Relaxed structures from a DFT study of these cases:
- an O vacancy with 2 La in place of 2 Hf beside it near the interface of amorphous HfO2 on amorphous In2O3
- an O vacancy near the interface of amorphous HfO2 on amorphous In2O3

They can include metastable forms and reference structures, such as a clean host or a free molecule. Learned potentials proposed many of the starting structures, and made any amorphous part.

A periodic cell (Hf38In52La2O157), relaxed in r2SCAN:
249
Lattice="11 0 0 0 11 0 0 0 26.2338" pbc="T T T"
O 10.9 9.516 0.014
Hf 5.496 5.566 0.232
Hf 7.721 8.169 0.209
O 9.532 7.197 0.302
O 5.857 9.521 0.257
O 10.914 4.593 0.417
O 3.801 6.512 0.522
O 1.063 0.872 0.554
In 1.748 5.694 0.639
In 9.826 0.234 0.663
O 7.727 0.886 0.761
O 2.682 3.698 0.985
O 2.778 9.725 1.134
In 5.713 0.392 1.378
In 0.725 2.915 1.363
In 4.304 8.344 1.374
O 3.771 1.315 1.584
O 6.42 7.276 1.604
O 8.664 9.38 1.658
O 9.884 2.01 1.897
In 10.718 8.362 1.884
In 7.909 2.9 1.996
O 5.54 4.681 2.023
O 1.499 7.297 2.089
In 2.107 0.203 2.447
O 6.083 2.075 2.629
In 4.188 3.133 2.651
O 0.974 4.789 2.852
O 0.175 10.229 3.03
O 8.165 4.734 3.106
O 5.577 10.212 3.211
O 1.325 1.992 3.266
In 7.462 9.26 3.305
In 6.307 6.072 3.406
O 4.268 7.504 3.366
In 10.113 5.388 3.546
O 10.038 7.493 3.728
In 2.347 6.485 3.773
In 10.262 1.504 3.935
O 8.229 2.038 4.061
O 3.486 4.58 4.115
O 7.159 7.639 4.452
O 2.644 10.603 4.486
In 6.299 1.011 4.556
O 4.283 2.068 4.613
In 1.591 3.626 4.598
O 10.425 3.506 4.805
In 4.199 9.11 4.769
O 7.879 10.501 4.896
In 0.751 9.605 4.986
O 2.2 8.086 5.245
In 8.117 3.76 5.269
O 6.292 5.141 5.355
O 1.303 5.604 5.519
O 9.162 5.539 5.625
In 8.927 7.565 5.61
O 10.725 0.497 5.673
In 4.726 3.789 5.789
In 3.174 0.905 6.129
O 6.626 2.531 6.143
O 5.069 10.784 6.105
O 1.8 2.561 6.39
O 10.341 8.917 6.439
O 4.596 8.003 6.505
In 9.008 10.602 6.615
In 10.746 4.811 6.824
In 2.583 6.745 6.944
In 5.935 6.453 7.112
O 4.132 5.263 7.235
O 7.545 7.932 7.196
O 4.188 2.41 7.425
In 0.331 1.6 7.545
O 9.684 3.072 7.518
O 1.891 10.909 7.647
In 6.011 1.502 7.838
In 5.682 9.482 7.777
O 7.397 10.905 7.913
O 1.48 4.907 8.08
O 10.171 6.386 8.098
O 10.159 0.09 8.382
In 2.918 3.583 8.549
O 7.247 5.249 8.551
O 1.727 7.62 8.595
In 0.466 9.273 8.572
In 8.457 7.105 8.901
O 4.673 0.101 8.976
O 5.523 7.781 8.96
In 8.633 3.518 9.318
O 1.452 2.152 9.392
O 6.615 2.548 9.553
In 0.623 5.974 9.624
O 9.608 8.839 9.593
In 2.656 0.353 9.696
In 8.697 10.875 9.914
O 4.025 4.224 10.145
In 5.988 4.689 10.136
O 10.19 4.503 10.236
O 1.484 9.822 10.431
O 6.766 10.208 10.454
O 9.257 1.883 10.631
In 5.62 0.942 10.817
O 7.892 7.218 10.902
In 6.026 8.264 10.855
In 0.264 2.834 11.105
O 3.652 1.361 11.296
O 0.352 7.129 11.331
O 1.517 4.677 11.385
O 7.519 4.361 11.527
O 5.401 6.26 11.536
In 9.588 8.268 11.701
In 3.491 5.265 11.898
O 9.072 10.294 11.957
In 1.868 8.493 12.054
O 6.738 1.216 12.492
In 8.246 2.679 12.52
O 0.87 1.428 12.692
In 10.922 5.517 12.733
In 7.298 6.099 12.738
O 6.307 8.721 12.833
O 10.188 3.604 12.921
In 3.057 2.208 13.107
O 2.883 6.856 13.075
O 3.189 9.649 13.127
O 4.373 3.918 13.282
O 9.204 6.856 13.265
O 0.159 8.902 13.264
In 7.389 10.407 13.336
In 10.471 10.871 13.399
O 9.248 1.485 14.042
O 1.692 3.596 14.016
O 7.261 3.372 14.364
La 4.66 8.179 14.388
O 6.124 5.997 14.491
O 3.808 1.041 14.647
Hf 0.145 2.542 14.581
O 9.015 9.54 14.62
O 0.286 6.171 14.683
In 2.309 10.451 14.796
Hf 5.469 4.034 15.003
Hf 10.424 7.962 15.089
O 6.941 0.315 15.215
O 0.554 0.464 15.179
La 2.38 5.566 15.325
O 6.741 8.505 15.516
O 1.341 8.603 15.597
O 9.75 3.503 15.732
Hf 8.06 2.062 15.763
O 3.678 3.647 15.995
O 8.978 6.373 16.151
O 3.817 9.83 16.172
Hf 4.967 0.61 16.299
O 3.697 7.19 16.425
O 6.026 2.461 16.464
Hf 7.068 6.8 16.491
Hf 8.097 9.863 16.523
O 1 2.421 16.583
O 9.246 0.649 16.664
O 5.838 5.136 16.759
O 9.928 8.868 16.927
Hf 9.405 4.693 17.3
Hf 2.498 8.494 17.318
Hf 0.181 0.805 17.448
O 1.831 4.98 17.486
O 6.311 10.656 17.519
O 8.166 3.134 17.606
O 3.682 1.106 17.727
Hf 2.648 3.101 17.669
O 7.486 8.244 17.829
O 1.414 10.289 17.934
O 0.881 7.416 18.118
Hf 6.368 3.869 18.164
O 7.694 5.547 18.344
O 4.475 3.404 18.622
O 10.643 4.446 18.804
O 8.599 10.179 18.853
O 1.512 1.622 18.992
Hf 10.264 8.563 18.958
O 10.098 1.546 19.059
O 3.218 8.973 19.235
Hf 6.616 9.624 19.176
Hf 1.324 5.764 19.34
Hf 2.943 0.096 19.417
O 5.822 7.845 19.589
O 2.168 3.819 19.719
O 3.269 6.132 19.698
O 9.148 7.212 19.885
O 4.986 10.714 19.928
Hf 0.257 2.919 20.151
O 6.185 4.464 20.181
Hf 7.201 6.41 20.232
Hf 8.988 0.538 20.423
O 10.615 9.958 20.362
O 7.239 1.795 20.564
Hf 4.103 3.676 20.561
O 0.551 7.491 20.603
Hf 4.05 7.602 20.617
O 3.687 1.686 20.832
O 7.228 10.258 21.079
O 0.33 4.928 21.199
O 8.474 5.147 21.332
O 2.017 10.704 21.275
O 9.604 2.474 21.356
Hf 5.649 0.777 21.524
O 5.512 6.569 21.632
Hf 7.502 3.473 21.834
Hf 9.96 6.534 21.837
Hf 0.923 9.089 21.821
O 1.107 2.448 22.021
O 3.232 4.728 22.043
O 7.845 7.611 21.974
O 5.416 2.837 22.175
O 2.824 8.011 22.16
O 9.342 0.122 22.391
O 10.057 8.523 22.67
O 4.314 10.911 22.744
Hf 2.529 1.062 22.829
Hf 8.077 9.553 22.898
Hf 1.354 4.447 23.035
O 0.657 6.458 23.226
Hf 10.273 1.765 23.292
O 6.545 4.729 23.273
Hf 6.608 6.753 23.403
O 6.832 0.286 23.546
O 8.264 2.747 23.522
Hf 4.506 4.378 23.626
O 6.207 8.786 23.68
O 0.859 0.556 23.825
O 3.032 2.817 23.826
O 9.186 6.291 23.886
O 1.199 9.004 23.893
O 10.788 3.64 24.018
Hf 2.681 7.279 24.123
O 4.685 6.374 24.162
O 2.523 5.215 24.529
Hf 5.075 10.294 24.544
Hf 10.49 7.865 24.711
O 8.616 9.025 24.814
O 3.18 0.43 24.865
O 9.402 1.097 25.039
O 3.563 8.908 24.988
Hf 7.469 1.737 25.094
In 9.377 4.712 25.267
O 4.979 3.871 25.537
O 6.987 6.526 25.46
O 5.506 1.142 25.57
O 1.259 7.319 25.639
Hf 1.795 10.134 25.559
In 3.547 2.257 25.871
O 7.862 3.562 26.163

A periodic cell (Hf38In52La2O157, charge +1, net moment 1 μB), relaxed in r2SCAN:
249
Lattice="11 0 0 0 11 0 0 0 26.2338" pbc="T T T"
O 10.88 9.487 0.022
Hf 7.712 8.141 0.206
Hf 5.51 5.53 0.265
O 9.523 7.179 0.327
O 5.852 9.501 0.264
O 1.065 0.807 0.539
O 10.907 4.553 0.468
In 1.792 5.603 0.543
O 3.812 6.462 0.591
In 9.78 0.188 0.65
O 7.72 0.862 0.743
O 2.673 3.634 0.983
In 0.711 2.803 1.227
O 2.685 9.596 1.199
In 5.739 0.369 1.382
In 4.342 8.331 1.366
O 3.785 1.261 1.586
O 6.424 7.255 1.628
O 8.63 9.369 1.673
O 9.87 1.966 1.875
In 10.645 8.388 1.895
In 7.919 2.923 2.01
O 5.58 4.632 2.045
O 1.471 7.266 2.084
In 2.108 0.192 2.447
O 6.115 2.042 2.636
In 4.208 3.093 2.651
O 1.087 5.107 2.822
O 8.243 4.818 2.916
O 0.173 10.238 3.023
O 1.348 2.068 3.183
O 5.566 10.207 3.219
In 7.428 9.237 3.327
In 6.473 5.988 3.399
O 4.249 7.571 3.368
In 10.12 5.407 3.513
In 2.455 6.521 3.837
O 10.096 7.518 3.756
In 10.283 1.543 3.907
O 8.261 2.148 4.11
O 3.534 4.569 4.105
O 7.208 7.601 4.467
O 2.619 10.642 4.485
In 6.316 1.029 4.565
O 4.299 2.067 4.616
In 1.65 3.659 4.568
O 10.53 3.568 4.666
In 4.191 9.154 4.782
O 7.888 10.545 4.855
In 0.741 9.623 4.986
O 2.203 8.123 5.268
O 6.385 5.085 5.366
In 8.22 3.687 5.521
O 1.399 5.61 5.546
O 10.702 0.529 5.646
O 9.222 5.525 5.59
In 8.973 7.552 5.639
In 4.768 3.784 5.795
In 3.164 0.919 6.134
O 5.049 10.775 6.112
O 6.621 2.483 6.193
O 1.775 2.575 6.36
O 10.341 8.953 6.445
O 4.607 7.991 6.495
In 8.985 10.619 6.601
In 10.822 4.871 6.824
In 2.647 6.778 6.984
In 5.974 6.449 7.086
O 4.181 5.263 7.226
O 7.568 7.921 7.192
O 4.164 2.409 7.422
O 9.597 3.135 7.362
In 0.323 1.603 7.513
O 1.866 10.917 7.633
In 5.666 9.469 7.793
In 5.969 1.469 7.871
O 7.374 10.883 7.904
O 1.519 4.936 8.094
O 10.2 6.447 8.067
O 10.127 0.13 8.361
O 7.269 5.238 8.54
In 2.922 3.581 8.567
O 1.746 7.645 8.613
In 0.452 9.282 8.563
In 8.471 7.105 8.908
O 4.639 0.084 8.985
O 5.542 7.758 8.956
In 8.605 3.503 9.279
O 1.428 2.162 9.362
O 6.589 2.548 9.555
In 0.634 5.992 9.631
O 9.601 8.859 9.589
In 2.626 0.362 9.699
In 8.679 10.878 9.911
O 4.026 4.251 10.145
O 10.216 4.459 10.096
In 5.99 4.71 10.133
O 1.448 9.839 10.431
O 6.743 10.213 10.44
O 9.235 1.891 10.603
In 5.593 0.938 10.838
O 7.898 7.221 10.902
In 6.028 8.262 10.857
In 0.246 2.85 11.089
O 3.627 1.391 11.283
O 0.334 7.135 11.334
O 1.502 4.694 11.373
O 7.532 4.376 11.508
O 5.403 6.268 11.544
In 9.581 8.281 11.71
In 3.485 5.279 11.9
In 1.855 8.507 12.049
O 9.06 10.307 11.954
O 6.731 1.22 12.493
In 8.234 2.689 12.509
O 0.858 1.451 12.679
In 7.307 6.098 12.746
In 10.951 5.535 12.769
O 6.306 8.729 12.831
O 10.175 3.63 12.889
In 3.038 2.226 13.108
O 2.858 6.863 13.072
O 3.184 9.659 13.114
O 4.358 3.93 13.283
O 9.208 6.864 13.274
O 0.151 8.915 13.262
In 7.383 10.414 13.344
In 10.465 10.886 13.392
O 9.243 1.505 14.032
O 1.67 3.627 14.006
O 7.249 3.38 14.353
La 4.654 8.187 14.381
O 6.119 6.005 14.491
O 3.801 1.054 14.64
Hf 0.131 2.56 14.575
O 9.009 9.554 14.621
O 0.283 6.182 14.715
In 2.304 10.463 14.786
Hf 5.461 4.041 15.002
Hf 10.416 7.977 15.095
O 6.934 0.327 15.217
O 0.551 0.483 15.167
La 2.384 5.574 15.339
O 6.732 8.516 15.517
O 1.333 8.621 15.595
O 9.738 3.522 15.721
Hf 8.052 2.076 15.759
O 3.668 3.645 15.995
O 8.967 6.385 16.158
O 3.81 9.841 16.164
Hf 4.961 0.617 16.295
O 3.694 7.205 16.425
O 6.02 2.471 16.462
Hf 7.057 6.81 16.493
Hf 8.088 9.876 16.524
O 0.986 2.435 16.581
O 9.239 0.662 16.658
O 5.827 5.144 16.758
O 9.923 8.883 16.93
Hf 9.399 4.702 17.3
Hf 2.488 8.508 17.311
Hf 0.172 0.813 17.442
O 1.835 4.987 17.498
O 6.301 10.662 17.52
O 8.161 3.144 17.603
O 3.678 1.113 17.728
Hf 2.642 3.101 17.67
O 7.486 8.252 17.83
O 1.413 10.301 17.931
O 0.874 7.423 18.125
Hf 6.359 3.875 18.162
O 7.685 5.552 18.347
O 4.465 3.412 18.628
O 10.637 4.451 18.81
O 8.591 10.185 18.856
O 1.505 1.628 18.989
Hf 10.249 8.561 18.957
O 10.092 1.543 19.062
O 3.21 8.972 19.232
Hf 6.609 9.624 19.175
Hf 1.318 5.765 19.344
Hf 2.934 0.099 19.411
O 5.821 7.841 19.593
O 2.157 3.82 19.733
O 3.266 6.119 19.722
O 9.14 7.21 19.898
O 4.976 10.711 19.929
Hf 0.247 2.918 20.15
O 6.182 4.459 20.187
Hf 7.195 6.403 20.236
Hf 8.982 0.533 20.426
O 10.607 9.949 20.366
O 7.233 1.786 20.575
Hf 4.09 3.685 20.564
O 0.545 7.483 20.614
Hf 4.044 7.609 20.61
O 3.683 1.688 20.835
O 7.218 10.246 21.086
O 0.317 4.918 21.217
O 8.47 5.141 21.34
O 2.011 10.699 21.273
O 9.602 2.466 21.362
Hf 5.638 0.775 21.519
O 5.499 6.564 21.635
Hf 7.496 3.467 21.837
Hf 9.957 6.524 21.841
Hf 0.913 9.086 21.822
O 1.101 2.443 22.031
O 7.84 7.594 21.996
O 3.222 4.72 22.075
O 5.409 2.835 22.184
O 2.823 8.018 22.162
O 9.336 0.109 22.396
O 10.054 8.509 22.684
Hf 2.518 1.046 22.829
O 4.309 10.906 22.751
Hf 8.072 9.54 22.901
Hf 1.345 4.429 23.038
O 0.673 6.447 23.235
Hf 10.272 1.75 23.288
O 6.539 4.72 23.286
Hf 6.573 6.747 23.401
O 8.268 2.744 23.526
O 6.829 0.27 23.559
Hf 4.51 4.35 23.637
O 6.196 8.775 23.69
O 0.852 0.53 23.816
O 3.04 2.788 23.84
O 9.213 6.266 23.913
O 1.195 8.979 23.902
O 10.803 3.613 24.058
Hf 2.673 7.261 24.106
O 4.654 6.356 24.161
Hf 5.069 10.281 24.54
O 2.496 5.19 24.572
Hf 10.486 7.839 24.718
O 8.611 9.004 24.823
O 3.169 0.383 24.887
O 9.405 1.094 25.043
O 3.56 8.872 25.016
Hf 7.467 1.724 25.086
In 9.373 4.681 25.282
O 6.965 6.513 25.464
O 5.501 1.123 25.571
O 4.974 3.854 25.556
Hf 1.791 10.076 25.57
O 1.265 7.305 25.665
In 3.574 2.214 25.867
O 7.848 3.547 26.165

A periodic cell (Hf38In52La2O157, charge +2), relaxed in r2SCAN:
249
Lattice="11 0 0 0 11 0 0 0 26.2338" pbc="T T T"
O 10.894 9.499 0.004
Hf 7.732 8.146 0.237
Hf 5.563 5.518 0.297
O 9.542 7.176 0.3
O 5.853 9.481 0.259
O 10.955 4.578 0.41
O 3.861 6.464 0.507
O 1.064 0.85 0.556
In 1.786 5.681 0.618
In 9.833 0.229 0.667
O 7.73 0.878 0.758
O 2.707 3.683 0.988
O 2.788 9.708 1.124
In 5.722 0.36 1.389
In 0.744 2.906 1.378
In 4.295 8.304 1.372
O 3.781 1.291 1.587
O 6.467 7.204 1.606
O 8.671 9.369 1.67
O 9.895 2.002 1.9
In 10.743 8.346 1.891
In 7.916 2.881 2.022
O 5.573 4.636 2.071
O 1.538 7.283 2.068
In 2.118 0.184 2.451
O 6.092 2.041 2.638
In 4.195 3.1 2.674
O 0.987 4.78 2.86
O 0.191 10.211 3.032
O 8.187 4.713 3.118
O 5.602 10.195 3.232
O 1.344 1.979 3.273
In 7.495 9.259 3.338
In 6.355 6.042 3.434
O 4.287 7.489 3.364
In 10.126 5.378 3.557
O 10.069 7.49 3.741
In 2.36 6.467 3.77
In 10.28 1.491 3.94
O 8.243 2.012 4.075
O 3.499 4.559 4.13
O 7.182 7.625 4.463
O 2.659 10.59 4.491
In 6.309 0.997 4.57
O 4.303 2.049 4.633
In 1.599 3.62 4.606
O 10.437 3.49 4.815
In 4.209 9.091 4.772
In 0.761 9.591 4.992
O 7.869 10.482 4.955
O 2.216 8.073 5.242
In 8.153 3.724 5.304
O 6.315 5.113 5.378
O 1.31 5.6 5.525
O 9.171 5.532 5.621
In 8.95 7.558 5.627
O 10.729 0.483 5.682
In 4.738 3.772 5.807
In 3.178 0.897 6.129
O 5.078 10.774 6.137
O 6.645 2.503 6.169
O 1.816 2.562 6.4
O 4.595 7.985 6.53
O 10.356 8.915 6.465
In 9.009 10.595 6.652
In 10.751 4.825 6.825
In 2.584 6.74 6.95
In 5.95 6.439 7.096
O 4.14 5.254 7.248
O 7.539 7.94 7.183
In 0.332 1.609 7.533
O 4.191 2.391 7.451
O 9.669 3.086 7.504
O 1.903 10.908 7.65
In 5.672 9.461 7.77
In 6.015 1.48 7.855
O 7.406 10.873 8.018
O 1.472 4.911 8.09
O 10.132 6.389 8.11
O 10.165 0.112 8.396
In 2.922 3.593 8.544
O 7.244 5.273 8.568
O 1.716 7.622 8.6
In 0.46 9.282 8.561
In 8.422 7.144 8.912
O 4.716 0.082 9.033
O 5.608 7.817 9.024
In 8.622 3.546 9.293
O 1.447 2.162 9.388
O 6.604 2.585 9.555
In 0.597 5.987 9.613
O 9.585 8.868 9.598
In 2.666 0.36 9.671
In 8.684 10.899 9.92
O 4.021 4.271 10.146
In 5.977 4.747 10.144
O 10.168 4.517 10.257
O 1.474 9.845 10.421
O 9.232 1.912 10.633
O 6.77 10.281 10.749
In 5.603 1.046 10.837
O 7.883 7.266 10.932
In 6.025 8.319 10.944
In 0.255 2.84 11.084
O 3.621 1.404 11.274
O 0.334 7.142 11.326
O 1.502 4.687 11.386
O 7.492 4.416 11.546
O 5.378 6.323 11.596
In 9.59 8.3 11.699
In 3.463 5.296 11.884
In 1.842 8.514 12.014
O 9.11 10.335 11.96
In 8.256 2.736 12.501
O 6.67 1.365 12.551
O 0.862 1.44 12.7
In 10.917 5.529 12.714
In 7.31 6.145 12.736
O 10.186 3.62 12.931
O 6.395 8.661 13.016
In 3.03 2.23 13.073
O 2.844 6.877 13.078
O 3.182 9.653 13.1
In 7.366 10.5 13.217
O 4.346 3.952 13.275
O 9.209 6.898 13.291
O 0.159 8.92 13.265
In 10.473 10.886 13.414
O 9.239 1.505 14.035
O 1.685 3.611 14
La 4.548 8.152 14.328
O 7.289 3.45 14.386
O 6.158 6.009 14.533
O 3.817 1.063 14.605
Hf 0.148 2.553 14.57
O 8.996 9.552 14.64
O 0.28 6.182 14.673
In 2.305 10.481 14.763
Hf 5.422 3.966 14.984
Hf 10.404 7.958 15.057
O 6.98 0.304 15.179
O 0.56 0.485 15.192
La 2.346 5.528 15.329
O 1.292 8.668 15.612
Hf 8.049 2.101 15.716
O 9.761 3.486 15.75
O 6.717 8.542 15.829
O 3.658 3.603 15.988
O 8.956 6.257 16.115
O 3.834 9.821 16.111
Hf 4.952 0.615 16.268
O 6.018 2.445 16.411
Hf 7.043 6.519 16.378
O 3.67 7.193 16.354
Hf 8.205 10.029 16.534
O 1.025 2.456 16.575
O 9.298 0.696 16.66
O 5.749 5.031 16.754
O 9.771 8.708 16.941
Hf 9.42 4.645 17.324
O 6.744 8.31 17.313
Hf 2.497 8.502 17.29
Hf 0.235 0.845 17.462
O 1.855 4.984 17.502
O 6.38 10.828 17.515
O 8.155 3.11 17.61
O 3.655 1.064 17.695
Hf 2.654 3.106 17.685
O 1.357 10.262 17.979
O 0.918 7.415 18.109
Hf 6.359 3.812 18.19
O 7.627 5.567 18.265
O 4.489 3.32 18.642
O 10.664 4.437 18.814
O 8.531 10.039 18.775
O 1.531 1.644 18.989
Hf 10.308 8.546 18.962
O 10.11 1.518 19.058
O 3.322 9.025 19.148
Hf 6.515 9.744 19.171
Hf 2.944 0.115 19.437
Hf 1.353 5.766 19.356
O 5.974 7.88 19.503
O 2.194 3.834 19.729
O 3.287 6.204 19.665
O 9.086 7.24 19.779
O 4.985 10.766 19.975
Hf 0.262 2.92 20.173
O 6.194 4.446 20.178
Hf 7.206 6.391 20.263
Hf 8.994 0.513 20.428
O 10.558 9.96 20.368
O 7.236 1.79 20.554
Hf 4.115 3.639 20.586
O 0.508 7.495 20.58
Hf 4.095 7.661 20.571
O 3.665 1.681 20.872
O 7.247 10.254 21.049
O 0.344 4.916 21.197
O 9.602 2.442 21.349
O 8.527 5.115 21.275
O 1.991 10.698 21.251
Hf 5.685 0.79 21.62
O 5.53 6.633 21.557
Hf 7.527 3.466 21.829
Hf 0.915 9.089 21.827
Hf 9.968 6.52 21.853
O 1.11 2.445 22.018
O 3.251 4.723 22.031
O 7.878 7.557 21.986
O 2.822 8.027 22.078
O 5.434 2.819 22.2
O 9.325 0.121 22.392
O 10.055 8.518 22.673
O 4.292 10.888 22.745
Hf 2.526 1.055 22.839
Hf 8.086 9.537 22.896
Hf 1.369 4.431 23.036
O 6.533 4.769 23.195
O 0.699 6.466 23.181
Hf 10.269 1.759 23.306
Hf 6.565 6.781 23.411
O 6.812 0.309 23.506
O 8.259 2.764 23.531
Hf 4.505 4.384 23.639
O 6.193 8.815 23.615
O 0.846 0.546 23.813
O 3.032 2.813 23.824
O 9.254 6.262 23.891
O 1.209 9.003 23.874
O 10.797 3.633 24.011
O 4.646 6.403 24.053
Hf 2.671 7.277 24.072
O 2.535 5.212 24.523
Hf 5.058 10.277 24.553
Hf 10.496 7.858 24.72
O 8.59 8.993 24.804
O 3.173 0.426 24.867
O 9.389 1.092 25.038
O 3.559 8.895 24.965
Hf 7.462 1.754 25.114
In 9.404 4.702 25.292
O 6.968 6.53 25.433
O 5.014 3.863 25.528
O 5.511 1.115 25.572
O 1.276 7.31 25.618
Hf 1.796 10.119 25.571
In 3.565 2.246 25.879
O 7.858 3.574 26.18

A periodic cell (Hf38In52La2O157, charge +3, net moment 1 μB), relaxed in r2SCAN:
249
Lattice="11 0 0 0 11 0 0 0 26.2338" pbc="T T T"
O 10.862 9.471 0.007
Hf 7.704 8.122 0.219
Hf 5.503 5.512 0.266
O 9.513 7.162 0.328
O 5.84 9.483 0.251
O 1.054 0.787 0.535
O 10.887 4.544 0.481
In 1.778 5.594 0.561
O 3.8 6.448 0.567
In 9.768 0.179 0.653
O 7.703 0.858 0.744
O 2.661 3.625 0.974
In 0.704 2.787 1.219
O 2.674 9.579 1.199
In 5.724 0.353 1.382
In 4.331 8.311 1.354
O 3.774 1.249 1.579
O 6.405 7.221 1.597
O 8.627 9.37 1.664
O 9.868 1.956 1.867
In 10.651 8.392 1.892
In 7.907 2.894 2.009
O 5.56 4.626 2.046
O 1.49 7.29 2.083
In 2.104 0.185 2.448
O 6.097 2.033 2.632
In 4.195 3.081 2.652
O 1.075 5.121 2.818
O 0.168 10.241 3.03
O 8.178 4.747 3.075
O 1.346 2.067 3.179
O 5.575 10.197 3.221
In 7.459 9.27 3.341
In 6.357 6.038 3.408
O 4.284 7.53 3.37
In 10.103 5.418 3.495
O 10.08 7.517 3.733
In 2.451 6.516 3.835
In 10.291 1.532 3.907
O 8.261 2.081 4.084
O 3.521 4.567 4.102
O 7.205 7.615 4.441
O 2.636 10.638 4.482
In 6.317 1.029 4.568
O 4.306 2.071 4.62
In 1.631 3.663 4.562
O 10.504 3.574 4.658
In 4.207 9.146 4.772
O 7.872 10.526 4.918
In 0.754 9.634 4.993
In 8.153 3.77 5.318
O 2.216 8.124 5.25
O 6.327 5.135 5.367
O 9.213 5.548 5.597
O 1.394 5.612 5.552
In 8.961 7.575 5.62
O 10.73 0.541 5.66
In 4.748 3.793 5.799
In 3.183 0.931 6.125
O 5.072 10.786 6.106
O 6.646 2.531 6.163
O 1.811 2.596 6.357
O 10.348 8.956 6.446
O 4.603 7.999 6.508
In 9.015 10.642 6.622
In 10.808 4.875 6.807
In 2.64 6.789 6.973
In 5.967 6.461 7.103
O 4.168 5.272 7.248
O 7.553 7.959 7.17
O 4.195 2.414 7.439
In 0.353 1.648 7.527
O 9.701 3.148 7.461
O 1.907 10.939 7.636
In 5.688 9.495 7.754
In 6.031 1.522 7.861
O 7.415 10.908 7.972
O 1.501 4.939 8.118
O 10.155 6.412 8.093
O 10.172 0.154 8.373
In 2.955 3.623 8.557
O 7.282 5.29 8.568
O 1.732 7.666 8.592
In 0.482 9.331 8.557
In 8.449 7.176 8.896
O 4.731 0.109 9.002
O 5.599 7.832 8.985
In 8.684 3.598 9.298
O 1.476 2.186 9.381
O 6.652 2.601 9.556
In 0.616 6.04 9.601
O 9.622 8.896 9.58
In 2.694 0.379 9.662
In 8.712 10.933 9.907
O 4.053 4.287 10.153
In 6.021 4.736 10.151
O 10.23 4.561 10.292
O 1.499 9.872 10.422
O 9.294 1.953 10.624
O 6.804 10.288 10.654
In 5.647 1.042 10.828
O 7.916 7.297 10.908
In 6.043 8.331 10.895
In 0.315 2.858 11.104
O 3.667 1.403 11.259
O 0.383 7.163 11.323
O 7.559 4.433 11.547
O 1.552 4.648 11.513
O 5.42 6.322 11.563
In 9.626 8.333 11.681
In 3.513 5.308 11.904
O 9.131 10.365 11.944
In 1.882 8.539 12.025
O 6.74 1.351 12.525
In 8.316 2.743 12.504
O 0.919 1.478 12.737
In 10.906 5.557 12.697
In 7.336 6.19 12.718
O 6.38 8.696 12.932
O 10.275 3.622 12.978
In 3.079 2.188 13.072
O 2.888 6.894 13.089
O 3.192 9.693 13.119
O 4.404 3.909 13.244
In 7.394 10.491 13.242
O 9.239 6.925 13.261
O 0.187 8.94 13.262
In 10.495 10.904 13.406
O 9.266 1.513 14.049
O 1.859 3.528 14.237
La 4.591 8.203 14.346
O 7.334 3.44 14.367
O 6.181 6.013 14.49
O 3.819 1.048 14.637
Hf 0.161 2.544 14.633
O 9.009 9.557 14.606
O 0.266 6.171 14.676
In 2.3 10.472 14.801
Hf 5.524 4.022 14.901
Hf 10.418 7.975 15.056
O 6.959 0.315 15.184
O 0.545 0.467 15.209
La 2.331 5.652 15.376
O 6.724 8.513 15.568
O 1.344 8.594 15.596
Hf 8.05 2.064 15.744
O 9.759 3.487 15.772
O 3.61 3.585 15.918
O 8.929 6.307 16.129
O 3.814 9.838 16.165
Hf 4.95 0.618 16.302
O 5.984 2.481 16.386
Hf 7.016 6.658 16.417
O 3.718 7.214 16.416
Hf 8.135 9.921 16.496
O 0.961 2.407 16.634
O 9.243 0.666 16.672
O 5.696 5.081 16.699
O 9.881 8.804 16.921
Hf 9.371 4.67 17.319
Hf 2.502 8.507 17.326
Hf 0.158 0.782 17.482
O 1.856 4.95 17.514
O 6.344 10.757 17.515
O 8.109 3.128 17.601
O 7.228 8.293 17.597
O 3.642 1.101 17.725
Hf 2.549 3.041 17.779
O 1.385 10.26 17.966
Hf 6.302 3.856 18.132
O 0.908 7.394 18.115
O 7.574 5.568 18.271
O 4.407 3.416 18.586
O 10.628 4.438 18.807
O 8.569 10.082 18.82
O 1.482 1.608 19.017
Hf 10.279 8.536 18.96
O 10.066 1.52 19.074
O 3.248 8.97 19.225
Hf 6.556 9.654 19.157
Hf 2.936 0.08 19.445
Hf 1.317 5.75 19.357
O 5.859 7.848 19.59
O 2.135 3.795 19.749
O 3.26 6.117 19.719
O 9.065 7.221 19.798
O 4.977 10.723 19.929
Hf 0.202 2.909 20.187
O 6.16 4.414 20.156
Hf 7.164 6.37 20.252
Hf 8.965 0.484 20.428
O 10.584 9.936 20.369
O 7.226 1.756 20.577
Hf 4.096 3.661 20.569
O 0.493 7.463 20.595
Hf 4.055 7.595 20.617
O 3.671 1.674 20.829
O 7.219 10.216 21.059
O 0.3 4.894 21.214
O 8.476 5.103 21.286
O 1.993 10.674 21.269
O 9.572 2.438 21.373
Hf 5.646 0.761 21.558
O 5.493 6.537 21.61
Hf 7.501 3.437 21.834
Hf 9.931 6.504 21.846
Hf 0.897 9.063 21.832
O 1.079 2.418 22.031
O 7.843 7.54 21.987
O 3.216 4.682 22.055
O 2.798 7.989 22.138
O 5.406 2.811 22.181
O 9.314 0.087 22.393
O 10.035 8.488 22.677
O 4.28 10.879 22.74
Hf 2.502 1.028 22.839
Hf 8.054 9.514 22.894
Hf 1.335 4.407 23.044
O 6.529 4.712 23.25
O 0.654 6.427 23.217
Hf 10.253 1.723 23.303
Hf 6.564 6.731 23.415
O 6.801 0.266 23.52
O 8.257 2.741 23.537
Hf 4.499 4.335 23.635
O 6.17 8.765 23.64
O 0.833 0.502 23.815
O 3.023 2.773 23.834
O 9.205 6.234 23.9
O 1.181 8.955 23.899
O 10.8 3.585 24.065
O 4.641 6.344 24.132
Hf 2.657 7.243 24.105
Hf 5.047 10.257 24.535
O 2.493 5.175 24.554
Hf 10.469 7.817 24.72
O 8.577 8.965 24.808
O 3.154 0.369 24.881
O 9.375 1.062 25.037
O 3.543 8.855 25.009
Hf 7.444 1.718 25.094
In 9.367 4.658 25.282
O 4.976 3.833 25.541
O 6.957 6.496 25.452
O 5.489 1.098 25.559
Hf 1.775 10.064 25.571
O 1.246 7.273 25.656
In 3.566 2.2 25.864
O 7.837 3.538 26.174
